Relaxed structures from a DFT study of the aqueous equilibrium [Al(C6H6O7)(H2O)3]⁺ ⇌ [Al(C6H5O7)(H2O)3] + H⁺; ligand, in any protonation state: citrate

They can include metastable forms and fragments. Learned potentials proposed many of the starting structures.

A dissolved species (1 Al, 6 C, 14 H and 11 O atoms, charge +1, singlet), relaxed in B3LYP-D4 in a continuum of water:
32
pbc="F F F"
Al -1.062 1.104 0.01
O -0.133 -0.451 0.298
C 1.165 -0.486 -0.292
C 1.142 -1.35 -1.58
C 0.44 -2.691 -1.456
O 0.78 -3.671 -2.1
O -0.616 -2.741 -0.656
C 2.202 -1.058 0.699
C 2.136 -0.512 2.11
O 0.915 -0.439 2.644
O 3.114 -0.199 2.764
C 1.522 0.959 -0.73
O 0.515 1.774 -0.704
O 2.654 1.26 -1.098
H 2.162 -1.519 -1.946
H 0.594 -0.807 -2.368
H 3.214 -0.915 0.306
H 2.028 -2.144 0.793
O -1.745 0.456 -1.698
O -0.703 1.873 1.782
O -2.678 0.438 0.819
O -1.932 2.775 -0.369
H -2.742 0.377 1.787
H -1.742 -0.501 -1.869
H -0.592 2.836 1.85
H -1.607 3.337 -1.094
H -3.125 -0.34 0.445
H -0.017 1.464 2.342
H -2.902 2.842 -0.36
H -0.679 -1.857 -0.167
H 0.256 -0.629 1.914
H -2.567 0.814 -2.074

A dissolved species (1 Al, 6 C, 12 H and 10 O atoms, charge +1, singlet), relaxed in B3LYP-D4 in a continuum of water:
29
pbc="F F F"
Al 0.794 0.054 -1.389
O 0.259 0.626 0.394
C -0.969 -0.093 0.714
C -2.12 0.632 0.008
C -1.956 0.901 -1.487
O -2.923 1.324 -2.123
O -0.796 0.71 -2.036
C -1.187 -0.11 2.227
C 0.015 -0.593 2.995
O -0.275 -1.18 4.141
O 1.166 -0.419 2.606
C -0.796 -1.524 0.123
O 0.049 -1.577 -0.854
O -1.444 -2.471 0.553
H -3.052 0.07 0.159
H -2.255 1.614 0.489
H -2.069 -0.715 2.47
H -1.386 0.918 2.573
O 1.254 -0.543 -3.132
O 1.69 1.748 -1.619
O 2.506 -0.592 -0.781
H 0.912 0.399 1.113
H 0.545 -1.414 4.621
H 2.169 -0.755 -3.382
H 0.797 -0.195 -3.916
H 2.084 1.966 -2.481
H 1.246 2.553 -1.298
H 2.54 -1.363 -0.189
H 3.201 0.027 -0.501

A dissolved species (1 Al, 6 C, 16 H and 12 O atoms, charge +1, singlet), relaxed in B3LYP-D4 in a continuum of water:
35
pbc="F F F"
Al -1.479 -1.166 0.839
O 2.286 -0.138 -2.608
C 1.544 0.302 -1.48
C 0.863 1.675 -1.782
C 1.757 2.894 -1.661
O 1.928 3.382 -0.444
O 2.289 3.425 -2.626
C 2.453 0.269 -0.229
C 1.769 0.56 1.102
O 1.918 -0.249 2.052
O 1.05 1.613 1.197
C 0.343 -0.662 -1.337
O 0.079 -1.04 -0.137
O -0.352 -0.942 -2.322
H 0.489 1.624 -2.812
H 0.005 1.811 -1.111
H 3.266 1 -0.372
H 2.915 -0.725 -0.177
O -0.437 -1.288 2.419
O -3.124 -1.175 1.833
O -2.505 -1.191 -0.778
O -1.532 0.762 1.019
O -1.511 -3.093 0.779
H 3.021 0.473 -2.773
H 1.51 2.76 0.251
H 0.49 -0.882 2.406
H -0.847 -1.069 3.271
H -3.321 -0.469 2.473
H -3.49 -2.004 2.185
H -3.273 -0.609 -0.9
H -1.922 -1.134 -1.584
H -2.031 1.27 0.359
H -0.636 1.194 1.105
H -1.326 -3.616 1.577
H -2.191 -3.564 0.267

A dissolved species (1 Al, 6 C, 16 H and 12 O atoms, charge +1, singlet), relaxed in B3LYP-D4 in a continuum of water:
35
pbc="F F F"
Al 0.904 1.586 1.053
O -2.709 -1.717 -1.07
C -1.362 -1.304 -0.982
C -0.505 -2.481 -0.453
C -0.932 -2.96 0.91
O -0.521 -2.159 1.908
O -1.588 -3.96 1.121
C -0.89 -0.874 -2.4
C 0.482 -0.244 -2.473
O 0.453 1.016 -2.919
O 1.531 -0.801 -2.193
C -1.248 -0.092 -0.041
O -0.062 0.365 0.046
O -2.247 0.352 0.541
H -0.615 -3.315 -1.157
H 0.549 -2.178 -0.416
H -1.633 -0.175 -2.803
H -0.873 -1.773 -3.035
O 2.459 0.867 0.09
O 0.508 2.856 -0.407
O -0.772 2.147 1.911
O 1.077 0.152 2.393
O 1.96 2.706 1.922
H -3.242 -1.082 -0.557
H -0.852 -2.494 2.764
H 1.369 1.343 -3.019
H 2.311 0.308 -0.701
H 3.192 1.471 -0.114
H 0.325 2.48 -1.287
H 1.123 3.597 -0.534
H -1.535 1.599 1.589
H -0.802 2.144 2.882
H 1.96 -0.038 2.749
H 0.647 -0.707 2.194
H 1.539 3.365 2.486

A dissolved species with 12 outer waters (1 Al, 6 C, 36 H and 22 O atoms, charge +1, singlet), relaxed in B3LYP-D4 in a continuum of water:
65
pbc="F F F"
Al 0.028 0.896 -0.365
O -0.497 1.368 1.5
C -1.696 0.623 1.833
C -2.884 1.363 1.208
C -2.737 1.765 -0.256
O -3.713 2.273 -0.833
O -1.612 1.601 -0.854
C -1.848 0.52 3.353
C -0.636 -0.103 4.004
O -0.881 -0.914 4.992
O 0.503 0.174 3.603
C -1.52 -0.774 1.178
O -0.771 -0.754 0.132
O -2.06 -1.779 1.641
H -3.796 0.759 1.313
H -3.051 2.294 1.773
H -2.754 -0.044 3.601
H -1.955 1.537 3.765
O 0.332 0.33 -2.116
O 0.863 2.594 -0.616
O 1.674 0.254 0.291
H 0.187 1.111 2.175
H -0.034 -1.327 5.406
H 1.238 0.112 -2.473
H -0.277 0.561 -2.876
H 1.809 2.535 -0.881
H 0.404 3.215 -1.267
H 1.802 -0.708 0.576
H 2.507 0.621 -0.089
O 2.069 -2.191 1.098
H 1.263 -2.764 1.135
H 2.363 -2.079 2.031
O 2.636 -1.558 3.751
H 3.492 -1.116 3.866
H 1.968 -0.835 3.706
O 2.769 -0.351 -2.9
H 2.944 -0.471 -3.845
H 2.731 -1.265 -2.496
O -0.355 4.212 -2.288
H 0.199 4.437 -3.052
H -1.181 3.828 -2.671
O -0.166 -3.829 1.053
H -0.898 -3.221 1.294
H -0.248 -3.903 0.085
O -1.319 0.85 -4.105
H -0.876 1.083 -4.935
H -1.872 1.638 -3.863
O 2.387 -2.713 -1.703
H 2.533 -2.576 -0.747
H 1.402 -2.787 -1.776
O -2.683 3.041 -3.244
H -3.318 3.525 -3.793
H -3.161 2.789 -2.411
O 1.16 -2.108 6.016
H 1.856 -2.022 5.321
H 1.523 -1.67 6.802
O 3.403 1.671 -1.189
H 4.329 1.924 -1.062
H 3.38 1.012 -1.922
O -0.373 -2.83 -1.693
H -0.554 -2.099 -1.062
H -0.853 -2.566 -2.512
O -1.84 -1.915 -3.878
H -1.625 -2.298 -4.742
H -1.714 -0.948 -3.991

A dissolved species with 12 outer waters (1 Al, 6 C, 38 H and 23 O atoms, charge +1, singlet), relaxed in B3LYP-D4 in a continuum of water:
68
pbc="F F F"
Al -0.574 0.525 -0.602
O 0.6 -0.955 -0.584
C 1.917 -0.673 -1.05
C 2.074 -1.136 -2.523
C 1.536 -2.525 -2.816
O 2.006 -3.255 -3.671
O 0.468 -2.898 -2.115
C 2.983 -1.377 -0.178
C 2.734 -1.397 1.314
O 1.487 -1.588 1.698
O 3.636 -1.317 2.141
C 2.086 0.866 -1.044
O 0.982 1.511 -0.945
O 3.192 1.405 -1.17
H 3.126 -1.093 -2.831
H 1.504 -0.459 -3.18
H 3.972 -0.948 -0.375
H 3.026 -2.442 -0.465
O -0.864 0.316 -2.513
O -0.369 0.776 1.285
O -2.085 -0.568 -0.297
O -1.575 2.169 -0.691
H -2.685 -0.451 0.492
H -1.675 -0.169 -2.798
H -0.514 1.685 1.676
H -1.016 2.99 -0.619
H -2.608 -0.897 -1.075
H -0.675 0.103 1.951
H -2.306 2.283 -0.024
H 0.279 -2.158 -1.42
H 0.896 -1.448 0.885
H -0.786 1.158 -3.042
O 0.366 -0.143 5.169
H 1.268 -0.539 5.053
H 0.092 -0.391 6.065
O -3.371 2.47 1.272
H -4.231 2.893 1.133
H -3.556 1.55 1.579
O -1.981 -3.694 -3.309
H -1.095 -3.552 -2.916
H -2.354 -4.445 -2.821
O 2.605 4.15 -0.966
H 3.217 4.545 -0.326
H 2.873 3.202 -1.029
O 2.878 -1.183 4.818
H 3.132 -1.265 3.868
H 2.946 -2.082 5.172
O -3.505 -0.179 1.915
H -4.301 -0.696 2.11
H -2.81 -0.47 2.555
O -1.232 -0.924 3.172
H -0.675 -0.673 3.961
H -0.999 -1.843 2.969
O 0.941 -4.602 0.311
H 0.82 -4.175 -0.555
H 1.102 -3.86 0.915
O -3.022 -1.288 -2.676
H -3.899 -1.124 -3.053
H -2.748 -2.205 -2.945
O -0.83 3.23 2.223
H -1.793 3.163 2.054
H -0.491 3.741 1.456
O -0.034 4.333 -0.253
H 0.925 4.276 -0.503
H -0.33 5.215 -0.524
O -0.568 2.645 -3.779
H 0.142 2.637 -4.44
H -0.254 3.253 -3.089

A dissolved species with 12 outer waters (1 Al, 6 C, 40 H and 24 O atoms, charge +1, singlet), relaxed in B3LYP-D4 in a continuum of water:
71
pbc="F F F"
Al 0.143 0.601 0.467
O -3.319 -2.614 -2.027
C -2 -2.106 -1.954
C -0.999 -3.265 -1.665
C -1.167 -3.843 -0.28
O -0.251 -3.437 0.577
O -2.086 -4.598 0.025
C -1.696 -1.456 -3.321
C -0.43 -0.632 -3.422
O -0.654 0.592 -3.867
O 0.699 -1.038 -3.166
C -1.917 -1.086 -0.798
O -0.889 -0.337 -0.806
O -2.799 -1.102 0.079
H -1.206 -4.049 -2.407
H 0.026 -2.903 -1.795
H -2.55 -0.822 -3.587
H -1.624 -2.261 -4.069
O 1.415 0.838 -0.998
O -0.799 2.204 -0.034
O -1.243 0.23 1.819
O 0.995 -1.059 0.91
O 1.158 1.518 1.668
H -3.74 -2.444 -1.164
H -0.423 -3.687 1.577
H 0.204 1.156 -3.919
H 1.307 0.202 -1.733
H 2.391 0.875 -0.797
H -1.342 2.22 -0.867
H -0.262 3.041 -0.029
H -2.01 -0.239 1.404
H -0.934 -0.322 2.596
H 1.978 -1.153 1.041
H 0.608 -1.924 0.656
H 0.603 2.085 2.233
O 3.993 1.029 -0.314
H 4.667 1.148 -1.001
H 3.863 1.912 0.117
O -0.252 -1.181 3.854
H 0.682 -0.83 3.849
H -0.612 -0.962 4.727
O -2.133 2.415 -2.342
H -1.846 1.692 -2.936
H -3.101 2.438 -2.384
O -3.155 -4.654 2.614
H -2.859 -4.66 1.677
H -3.86 -3.99 2.652
O -0.014 4.239 -2.838
H -0.851 3.747 -2.71
H 0.325 4.371 -1.925
O 2.187 -0.022 3.622
H 1.838 0.581 2.906
H 2.818 -0.582 3.134
O -0.998 2.706 3.267
H -1.383 1.939 2.801
H -1.385 3.478 2.826
O 1.363 2.198 -3.957
H 2.027 1.912 -3.31
H 0.932 2.997 -3.544
O 0.756 4.41 -0.168
H 1.63 4.123 0.198
H 0.497 5.194 0.34
O 2.979 3.205 0.888
H 2.303 2.543 1.252
H 3.395 3.618 1.66
O 3.614 -1.135 1.333
H 3.905 -0.395 0.748
H 4.099 -1.918 1.034
O -0.584 -3.814 3.057
H -0.488 -2.894 3.403
H -1.542 -4.041 3.122
